Relaxed surfaces of CsZr27N18Bi18 (P3m1)

Miller indices refer to the conventional cell with roughly a = 9.9 Å, c = 17.1 Å. A slab's termination, or an adsorbate's site, needn't be the most stable one. Unless it was free, the lattice is the bulk crystal's, which may come from another functional.

A (0001) slab (18 Bi, 1 Cs, 18 N and 27 Zr atoms), relaxed in r2SCAN with the first 27 atoms held:
64
Lattice="9.9311 0 0 -4.9656 8.6006 0 0 0 30.1315" pbc="T T F"
Zr 0 1.912 13.294
Zr 3.311 1.912 13.295
Zr 6.62 1.912 13.295
Zr -1.655 4.778 13.294
Zr 1.655 4.778 13.294
Zr 4.966 4.778 13.295
Zr -3.31 7.645 13.294
Zr 0 7.645 13.294
Zr 3.31 7.645 13.294
N 0 0 14.593
N 3.311 0 14.593
N 6.62 0 14.593
N -1.655 2.868 14.593
N 1.655 2.868 14.593
N 4.966 2.867 14.594
N -3.31 5.733 14.593
N 0 5.734 14.593
N 3.31 5.733 14.593
Zr 1.657 0.957 15.873
Zr 4.966 0.956 15.877
Zr 8.274 0.957 15.873
Zr 0 3.825 15.877
Zr 3.311 3.822 15.877
Zr 6.62 3.822 15.877
Zr -1.653 6.688 15.877
Zr 1.653 6.688 15.877
Zr 4.966 6.687 15.873
Bi 0 1.911 8.204
Bi 3.31 1.911 8.204
Bi 6.621 1.911 8.204
Bi -1.655 4.778 8.205
Bi 1.655 4.778 8.205
Bi 4.966 4.778 8.204
Bi -3.31 7.645 8.204
Bi 0 7.645 8.205
Bi 3.31 7.645 8.204
Zr 0 0 10.717
Zr 3.31 0 10.718
Zr 6.621 0 10.718
Zr -1.655 2.867 10.718
Zr 1.655 2.867 10.718
Zr 4.966 2.867 10.718
Zr -3.31 5.734 10.718
Zr 0 5.734 10.719
Zr 3.31 5.734 10.718
N 1.656 0.956 11.988
N 4.966 0.956 11.988
N 8.276 0.956 11.988
N 0 3.822 11.989
N 3.31 3.822 11.988
N 6.621 3.822 11.988
N -1.655 6.689 11.989
N 1.655 6.689 11.989
N 4.966 6.689 11.988
Bi 0 1.935 18.342
Bi -3.29 7.633 18.342
Bi 3.29 7.633 18.342
Bi 3.314 1.913 18.394
Bi 6.617 1.913 18.394
Bi -1.657 4.777 18.394
Bi 1.657 4.777 18.394
Bi 4.966 4.774 18.394
Bi 0 7.647 18.394
Cs 0 0 21.551

A (10-11) slab (36 Bi, 2 Cs, 36 N and 54 Zr atoms), relaxed in r2SCAN with the first 43 atoms held:
128
Lattice="9.9311 0 0 4.9656 19.2923 0 0 0 30.332" pbc="T T F"
Zr 3.308 6.63 13.319
Zr 6.623 6.63 13.319
Zr 9.931 6.632 13.321
N 1.654 5.057 13.605
N 4.966 5.057 13.605
N 8.277 5.057 13.605
Bi 4.966 9.294 13.569
Bi 8.278 9.315 13.589
Bi 11.584 9.315 13.589
Zr 3.31 3.468 13.882
Zr 6.621 3.468 13.882
Zr 9.931 3.468 13.881
N 1.655 1.88 14.158
N 4.966 1.88 14.159
N 8.276 1.88 14.158
Bi 6.621 16.914 14.172
Bi 9.931 16.912 14.176
Bi 13.241 16.914 14.172
Zr 3.31 0.305 14.443
Zr 6.621 0.305 14.443
Zr 9.931 0.307 14.442
Zr 4.966 5.35 15.889
Zr 1.653 5.354 15.889
Zr 8.278 5.354 15.889
Bi 3.302 8.009 16.148
Bi 6.629 8.009 16.148
N 3.31 3.779 16.172
N 6.622 3.779 16.172
N 9.931 3.779 16.171
Bi 9.931 8.039 16.157
Zr 1.655 2.19 16.448
Zr 4.966 2.191 16.448
Zr 8.276 2.19 16.448
N 3.311 0.601 16.724
N 6.62 0.601 16.724
N 9.931 0.602 16.724
Bi 8.279 15.637 16.736
Bi 11.583 15.637 16.736
Bi 4.966 15.666 16.742
Cs 4.966 11.635 16.881
Zr 6.623 18.321 17.007
Zr 9.931 18.318 17.007
Zr 13.239 18.321 17.007
Bi 4.966 10.547 6.166
Bi 7.85 11.368 7.552
Bi 12.012 11.368 7.552
Zr 3.343 8.734 8.07
Zr 6.588 8.734 8.07
Zr 9.931 8.956 8.341
N 4.966 7.379 8.484
N 8.292 7.474 8.46
N 11.57 7.474 8.46
Bi 4.966 0.445 8.673
Bi 1.647 0.454 8.661
Bi 8.284 0.454 8.661
Zr 3.308 5.917 8.987
Zr 6.623 5.917 8.987
Zr 9.931 5.98 8.966
N 1.65 4.38 9.104
N 4.966 4.37 9.118
N 8.281 4.38 9.104
Zr 3.309 2.891 9.399
Zr 6.623 2.891 9.399
Zr 9.931 2.914 9.387
Cs 9.931 14.593 9.585
Bi 3.283 10.665 10.453
Bi 6.648 10.665 10.453
Zr 8.272 7.909 10.837
Zr 11.59 7.909 10.837
Zr 4.966 7.953 10.76
Bi 9.931 10.641 10.805
N 3.323 6.299 11.096
N 6.608 6.299 11.096
N 9.931 6.306 11.087
Zr 1.645 4.716 11.406
Zr 4.966 4.699 11.415
Zr 8.286 4.716 11.406
Bi 4.966 18.243 11.465
Bi 8.267 18.254 11.467
Bi 11.595 18.254 11.467
N 3.307 3.13 11.593
N 6.624 3.13 11.593
N 9.931 3.126 11.59
Zr 1.654 1.509 11.888
Zr 4.966 1.5 11.894
Zr 8.277 1.509 11.888
Zr 3.309 4.156 18.425
Zr 6.622 4.156 18.425
Zr 9.931 4.158 18.424
N 1.656 2.527 18.743
N 4.966 2.527 18.742
N 8.275 2.527 18.743
Zr 3.309 0.934 18.922
Zr 6.622 0.934 18.922
Zr 9.931 0.937 18.922
Bi 4.966 6.707 18.869
Bi 8.275 6.715 18.886
Bi 11.587 6.715 18.886
N 9.931 18.648 19.249
N 6.625 18.644 19.251
N 13.238 18.644 19.251
Zr 4.966 17.066 19.497
Zr 8.285 17.06 19.506
Zr 11.577 17.06 19.506
Bi 6.627 14.381 19.858
Bi 13.235 14.381 19.858
Bi 9.931 14.391 20.027
Zr 1.655 2.773 20.93
Zr 4.966 2.773 20.929
Zr 8.276 2.773 20.93
N 3.307 1.296 21.22
N 6.624 1.296 21.22
N 9.931 1.293 21.225
Zr 6.619 19.022 21.362
Zr 9.931 19.035 21.361
Zr 13.243 19.022 21.362
Bi 3.308 5.228 21.64
Bi 6.623 5.228 21.64
Bi 9.931 5.239 21.631
N 4.966 17.511 21.794
N 8.27 17.529 21.802
N 11.592 17.529 21.802
Zr 6.625 16.123 22.247
Zr 13.237 16.123 22.247
Zr 9.931 16.195 22.346
Bi 4.966 14.74 24.449
Bi 8.229 14.822 24.508
Bi 11.633 14.822 24.508

A (0001) slab (18 Bi, 1 Cs, 18 N and 27 Zr atoms), relaxed in r2SCAN with the first 27 atoms held:
64
Lattice="9.9311 0 0 -4.9656 8.6006 0 0 0 30.1075" pbc="T T F"
Zr 0 0 14.234
Zr 3.312 0.001 14.23
Zr 6.619 0.001 14.23
Zr 1.657 2.868 14.23
Zr 4.966 2.867 14.228
Zr 8.274 2.868 14.23
Zr 0 5.734 14.232
Zr 3.31 5.731 14.23
Zr 6.621 5.731 14.23
N 1.656 0.956 15.514
N 4.966 0.956 15.513
N 8.275 0.956 15.514
N 0 3.822 15.513
N 3.311 3.822 15.513
N 6.62 3.822 15.513
N -1.655 6.689 15.513
N 1.655 6.689 15.513
N 4.966 6.689 15.514
Zr 0 1.912 16.812
Zr 3.311 1.912 16.812
Zr 6.62 1.912 16.812
Zr -1.655 4.778 16.812
Zr 1.655 4.778 16.812
Zr 4.966 4.778 16.812
Zr -3.31 7.645 16.812
Zr 0 7.645 16.812
Zr 3.31 7.645 16.812
Cs 0 0 8.564
Bi 3.314 1.913 11.714
Bi 6.617 1.913 11.714
Bi -1.655 4.778 11.714
Bi 1.655 4.778 11.714
Bi 4.966 4.774 11.714
Bi 0 7.645 11.714
Bi 0 1.934 11.764
Bi -3.29 7.633 11.764
Bi 3.29 7.633 11.764
N 0 0 18.117
N 3.311 0 18.118
N 6.62 0 18.118
N -1.656 2.867 18.118
N 1.656 2.867 18.118
N 4.966 2.867 18.118
N -3.31 5.733 18.118
N 0 5.734 18.118
N 3.31 5.733 18.118
Zr 1.654 0.955 19.389
Zr 4.966 0.955 19.387
Zr 8.277 0.955 19.389
Zr 0 3.822 19.388
Zr 3.31 3.823 19.387
Zr 6.621 3.823 19.387
Zr -1.656 6.69 19.388
Zr 1.656 6.69 19.388
Zr 4.966 6.691 19.389
Bi 0 1.911 21.901
Bi 3.311 1.911 21.9
Bi 6.62 1.911 21.9
Bi -1.655 4.778 21.9
Bi 1.655 4.778 21.9
Bi 4.966 4.778 21.9
Bi -3.31 7.645 21.901
Bi 0 7.645 21.9
Bi 3.31 7.645 21.901

A (10-12) slab (36 Bi, 2 Cs, 36 N and 54 Zr atoms), relaxed in r2SCAN with the first 52 atoms held:
128
Lattice="9.9311 0 0 0 24.3742 0 0 0 29.679" pbc="T T F"
Zr 0 6.594 12.26
Zr 3.312 6.598 12.261
Zr 6.619 6.598 12.261
Bi 3.301 20.148 12.276
Bi 6.63 20.148 12.276
Bi 1.664 9.035 13.346
Bi 8.267 9.035 13.346
Bi 4.966 9.061 13.364
Zr 1.653 22.594 13.355
Zr 4.966 22.596 13.358
Zr 8.278 22.594 13.355
N 0 24.177 13.583
N 3.31 24.177 13.584
N 6.621 24.177 13.584
Zr 1.655 1.397 13.823
Zr 4.966 1.397 13.823
Zr 8.276 1.397 13.823
N 0 2.992 14.063
N 3.31 2.992 14.062
N 6.621 2.992 14.062
Zr 1.655 4.575 14.292
Zr 4.966 4.577 14.29
Zr 8.276 4.575 14.292
Bi 1.655 18.108 14.284
Bi 4.966 18.105 14.286
Bi 8.276 18.108 14.284
Cs 0 12.244 15.186
Bi 0 7.034 15.395
Bi 3.31 7.037 15.395
Bi 6.621 7.037 15.395
Zr 0 20.571 15.388
Zr 3.31 20.568 15.388
Zr 6.621 20.568 15.388
N 1.655 22.153 15.615
N 4.966 22.153 15.616
N 8.276 22.153 15.615
Zr 0 23.748 15.854
Zr 3.31 23.747 15.855
Zr 6.621 23.747 15.855
N 1.654 0.968 16.094
N 4.966 0.968 16.094
N 8.277 0.968 16.094
Zr 0 2.552 16.322
Zr 3.308 2.55 16.319
Zr 6.623 2.55 16.319
Bi 0 16.113 16.328
Bi 3.314 16.086 16.313
Bi 6.617 16.086 16.313
Bi 4.966 5 17.398
Zr 1.657 18.547 17.417
Zr 4.966 18.545 17.416
Zr 8.274 18.547 17.417
Bi 0 0.213 7.91
Bi 3.31 0.186 7.939
Bi 6.621 0.186 7.939
Zr 1.654 2.31 9.38
Zr 4.966 2.294 9.387
Zr 8.277 2.31 9.38
Bi 3.396 10.794 9.369
Bi 6.535 10.794 9.369
N 0 3.808 9.57
N 3.309 3.804 9.57
N 6.622 3.804 9.57
Zr 1.657 5.349 9.929
Zr 4.966 5.331 9.934
Zr 8.274 5.349 9.929
N 0 6.98 9.919
N 3.319 6.908 9.977
N 6.612 6.908 9.977
Bi 4.966 22.242 10.142
Bi 1.668 22.304 10.06
Bi 8.263 22.304 10.06
Zr 4.966 8.346 10.202
Zr 1.68 8.364 10.249
Zr 8.251 8.364 10.249
Bi 0 10.858 10.899
Zr 0 0.198 11.311
Zr 3.312 0.198 11.315
Zr 6.62 0.198 11.315
N 1.652 1.813 11.535
N 4.966 1.818 11.543
N 8.279 1.813 11.535
Zr 0 3.379 11.856
Zr 3.305 3.367 11.854
Zr 6.626 3.367 11.854
N 1.656 4.968 12.053
N 4.966 4.961 12.057
N 8.275 4.968 12.053
Bi 0 20.231 12.165
Bi 1.64 4.929 17.496
Bi 8.291 4.929 17.496
N 0 20.157 17.62
N 3.313 20.157 17.626
N 6.618 20.157 17.626
Zr 1.654 21.753 17.823
Zr 4.966 21.759 17.824
Zr 8.277 21.753 17.823
N 0 23.317 18.144
N 3.307 23.313 18.142
N 6.625 23.313 18.142
Zr 1.655 0.568 18.375
Zr 4.966 0.555 18.366
Zr 8.276 0.568 18.375
Zr 0 16.727 19.428
Zr 3.312 16.733 19.433
Zr 6.62 16.733 19.433
Bi 3.306 2.821 19.574
Bi 6.625 2.821 19.574
Bi 0 2.808 19.658
N 1.655 18.18 19.686
N 4.966 18.185 19.688
N 8.276 18.18 19.686
Zr 0 19.765 19.744
Zr 3.312 19.766 19.747
Zr 6.619 19.766 19.747
N 1.654 21.31 20.106
N 4.966 21.311 20.105
N 8.277 21.31 20.106
Bi 1.663 14.313 20.322
Bi 8.268 14.313 20.322
Zr 0 22.811 20.299
Zr 3.31 22.813 20.299
Zr 6.621 22.813 20.299
Bi 4.966 14.338 20.39
Cs 4.966 6.008 21.105
Bi 1.653 0.516 21.782
Bi 4.966 0.529 21.76
Bi 8.278 0.516 21.782

A (10-10) slab (36 Bi, 2 Cs, 36 N and 54 Zr atoms), relaxed in r2SCAN with the first 86 atoms held:
128
Lattice="9.9311 0 0 0 17.2691 0 0 0 36.4458" pbc="T T F"
Cs 4.966 0.012 12.968
Zr 1.653 6.053 12.967
Zr 4.966 6.056 12.968
Zr 8.278 6.053 12.967
N 1.654 9.933 12.968
N 4.966 9.933 12.968
N 8.277 9.933 12.968
Bi 0 3.53 13.923
Bi 3.301 3.559 13.929
Bi 6.63 3.559 13.929
Zr 0 8.634 13.923
Zr 3.31 8.634 13.924
Zr 6.621 8.634 13.924
Bi 0 13.74 13.923
Bi 3.302 13.71 13.929
Bi 6.629 13.71 13.929
N 1.655 7.335 14.879
N 4.966 7.336 14.88
N 8.276 7.335 14.879
Zr 1.653 11.217 14.88
Zr 4.966 11.213 14.882
Zr 8.278 11.217 14.88
Zr 0 6.054 15.835
Zr 3.31 6.053 15.837
Zr 6.621 6.053 15.837
N 0 9.933 15.835
N 3.31 9.933 15.835
N 6.622 9.933 15.835
Bi 1.655 3.53 16.79
Bi 4.966 3.53 16.794
Bi 8.276 3.53 16.79
Zr 1.655 8.634 16.79
Zr 4.966 8.635 16.791
Zr 8.276 8.634 16.79
Bi 1.656 13.74 16.791
Bi 4.966 13.738 16.793
Bi 8.276 13.74 16.791
N 0 7.335 17.746
N 3.311 7.335 17.746
N 6.62 7.335 17.746
Zr 0 11.217 17.744
Zr 3.311 11.217 17.746
Zr 6.62 11.217 17.746
Zr 1.657 6.053 18.701
Zr 4.966 6.051 18.702
Zr 8.274 6.053 18.701
N 1.655 9.933 18.701
N 4.966 9.934 18.702
N 8.276 9.933 18.701
Bi 0 3.559 19.647
Bi 0 13.71 19.647
Bi 3.314 3.53 19.655
Bi 6.617 3.53 19.655
Zr 0 8.634 19.656
Zr 3.311 8.635 19.657
Zr 6.62 8.635 19.657
Bi 3.313 13.738 19.656
Bi 6.618 13.738 19.656
N 1.656 7.336 20.612
N 4.966 7.335 20.612
N 8.275 7.336 20.612
Zr 1.657 11.213 20.612
Zr 4.966 11.217 20.612
Zr 8.274 11.213 20.612
Cs 0 0.012 21.568
Zr 0 6.056 21.568
Zr 3.312 6.053 21.567
Zr 6.619 6.053 21.567
N 0 9.933 21.568
N 3.311 9.933 21.569
N 6.62 9.933 21.569
Bi 4.966 3.53 22.524
Bi 1.664 3.559 22.529
Bi 8.267 3.559 22.529
Zr 1.656 8.634 22.524
Zr 4.966 8.634 22.524
Zr 8.275 8.634 22.524
Bi 1.664 13.71 22.529
Bi 4.966 13.74 22.524
Bi 8.267 13.71 22.529
N 0 7.336 23.48
N 3.31 7.335 23.48
N 6.621 7.335 23.48
Zr 0 11.213 23.482
Zr 3.312 11.217 23.481
Zr 6.619 11.217 23.481
Bi 0 10.988 6.564
Bi 3.335 11.086 6.585
Bi 6.596 11.086 6.585
Zr 1.653 10.742 9.138
Zr 8.278 10.742 9.138
Zr 4.966 10.824 9.178
N 0 9.746 10.194
N 3.315 9.761 10.192
N 6.617 9.761 10.192
Bi 1.655 13.385 10.458
Bi 8.276 13.385 10.458
Bi 4.966 13.451 10.561
Zr 4.966 8.605 11.249
Zr 1.656 8.595 11.254
Zr 8.275 8.595 11.254
N 0 7.225 12.049
N 3.313 7.226 12.048
N 6.618 7.226 12.048
Zr 0 11.199 12.042
Zr 3.306 11.2 12.049
Zr 6.626 11.2 12.049
Zr 1.655 6.073 24.405
Zr 4.966 6.073 24.402
Zr 8.276 6.073 24.405
N 1.656 10.046 24.398
N 4.966 10.046 24.398
N 8.276 10.046 24.398
Zr 0 8.674 25.196
Zr 3.31 8.674 25.196
Zr 6.621 8.674 25.196
Bi 0 3.874 25.97
Bi 3.312 3.865 25.951
Bi 6.619 3.865 25.951
N 1.655 7.521 26.258
N 4.966 7.521 26.259
N 8.276 7.521 26.258
Zr 0 6.514 27.302
Zr 3.31 6.505 27.296
Zr 6.621 6.505 27.296
Bi 1.661 6.203 29.872
Bi 4.966 6.171 29.867
Bi 8.27 6.203 29.872

A (10-12) slab (36 Bi, 2 Cs, 36 N and 54 Zr atoms), relaxed in r2SCAN with the first 64 atoms held:
128
Lattice="9.9311 0 0 0 24.3742 0 0 0 31.5009" pbc="T T F"
Bi 0 11.069 13.335
Zr 0 0.241 13.354
Zr 3.308 0.243 13.355
Zr 6.623 0.243 13.355
Bi 3.313 11.083 13.361
Bi 6.618 11.083 13.361
N 1.654 1.825 13.584
N 4.966 1.825 13.584
N 8.277 1.825 13.584
Zr 0 3.42 13.824
Zr 3.31 3.42 13.823
Zr 6.621 3.42 13.823
N 1.656 5.014 14.063
N 4.966 5.015 14.063
N 8.275 5.014 14.063
Zr 0 6.594 14.291
Zr 3.312 6.598 14.293
Zr 6.619 6.598 14.293
Bi 0 20.131 14.284
Bi 3.301 20.148 14.308
Bi 6.63 20.148 14.308
Bi 1.664 9.035 15.377
Bi 8.267 9.035 15.377
Bi 4.966 9.061 15.395
Zr 1.653 22.594 15.386
Zr 4.966 22.596 15.389
Zr 8.278 22.594 15.386
N 0 24.177 15.614
N 3.31 24.177 15.615
N 6.621 24.177 15.615
Zr 1.655 1.397 15.855
Zr 4.966 1.397 15.854
Zr 8.276 1.397 15.855
N 0 2.992 16.094
N 3.31 2.992 16.094
N 6.621 2.992 16.094
Zr 1.655 4.575 16.323
Zr 4.966 4.577 16.321
Zr 8.276 4.575 16.323
Bi 1.655 18.108 16.315
Bi 4.966 18.105 16.317
Bi 8.276 18.108 16.315
Cs 0 12.244 17.217
Bi 0 7.034 17.427
Bi 3.31 7.037 17.426
Bi 6.621 7.037 17.426
Zr 0 20.571 17.419
Zr 3.31 20.568 17.42
Zr 6.621 20.568 17.42
N 1.655 22.153 17.646
N 4.966 22.153 17.647
N 8.276 22.153 17.646
Zr 0 23.748 17.885
Zr 3.31 23.747 17.886
Zr 6.621 23.747 17.886
N 1.654 0.968 18.126
N 4.966 0.968 18.125
N 8.277 0.968 18.126
Bi 3.314 16.086 18.344
Bi 6.617 16.086 18.344
Zr 0 2.552 18.353
Zr 3.308 2.55 18.351
Zr 6.623 2.55 18.351
Bi 0 16.113 18.359
Bi 1.655 2.253 7.92
Bi 4.966 2.253 7.919
Bi 8.276 2.253 7.92
Bi 1.653 12.713 9.156
Bi 4.966 12.721 9.174
Bi 8.278 12.713 9.156
Zr 0 4.349 9.382
Zr 3.31 4.349 9.382
Zr 6.621 4.349 9.382
N 1.655 5.856 9.595
N 4.966 5.856 9.594
N 8.276 5.856 9.595
Zr 0 7.392 9.982
Zr 3.31 7.391 9.982
Zr 6.621 7.391 9.982
N 1.655 8.963 10.11
N 4.966 8.964 10.108
N 8.276 8.963 10.11
Bi 0 24.32 10.055
Bi 3.31 24.323 10.053
Bi 6.621 24.323 10.053
Zr 0 10.419 10.344
Zr 3.311 10.415 10.34
Zr 6.62 10.415 10.34
Zr 1.655 2.216 11.312
Zr 4.966 2.216 11.315
Zr 8.276 2.216 11.312
N 0 3.842 11.532
N 3.31 3.842 11.531
N 6.621 3.842 11.531
Zr 1.655 5.39 11.869
Zr 4.966 5.391 11.868
Zr 8.276 5.39 11.869
N 0 6.981 12.071
N 3.312 6.981 12.072
N 6.619 6.981 12.072
Bi 4.966 22.247 12.176
Bi 1.657 22.251 12.166
Bi 8.274 22.251 12.166
Zr 1.659 8.568 12.397
Zr 4.966 8.572 12.398
Zr 8.273 8.568 12.397
Zr 1.659 18.7 19.323
Zr 4.966 18.694 19.325
Zr 8.272 18.7 19.323
Bi 4.966 4.857 19.459
Bi 1.654 4.849 19.556
Bi 8.277 4.849 19.556
N 0 20.084 19.742
N 3.31 20.084 19.746
N 6.621 20.084 19.746
Zr 1.656 21.698 19.771
Zr 4.966 21.692 19.769
Zr 8.275 21.698 19.771
N 0 23.266 20.141
N 3.31 23.266 20.132
N 6.621 23.266 20.132
Zr 1.647 0.399 20.304
Zr 4.966 0.386 20.302
Zr 8.285 0.399 20.304
Bi 0 2.527 21.734
Bi 3.294 2.424 21.781
Bi 6.638 2.424 21.781
Cs 4.966 5.611 23.081
